Relaxed surfaces of ThTe2I2 (P-1)

Miller indices refer to the conventional cell with roughly a = 7.7 Å, b = 8.2 Å, c = 8.2 Å, alpha = 87.6°, beta = 69.5°, gamma = 118.0°. A slab's termination, or an adsorbate's site, needn't be the most stable one. Unless it was free, the lattice is the bulk crystal's, which may come from another functional.

A (001) slab (8 I, 8 Te and 4 Th atoms), relaxed in r2SCAN+rVV10:
20
Lattice="7.7373 0 0 -3.8585 7.1524 0 0 0 27.9266" pbc="T T F"
Te 7.617 0 7.8
I 2.454 2.975 8.401
I -1.405 4.169 8.391
Te 1.567 7.151 9.432
Th -0.004 2.04 10.281
Th 3.881 5.104 10.267
Te -1.548 7.144 11.123
I 5.266 2.968 12.142
I 1.42 4.175 12.148
Te -3.74 7.14 12.754
Te -0.817 5.239 15.172
I 5.62 1.051 15.778
I 1.773 2.259 15.785
Te 4.729 5.235 16.804
Th -0.694 3.186 17.646
Th 3.158 0.123 17.66
Te 1.614 5.228 18.495
I 0.707 1.058 19.535
I 4.586 2.251 19.526
Te -0.577 5.227 20.127
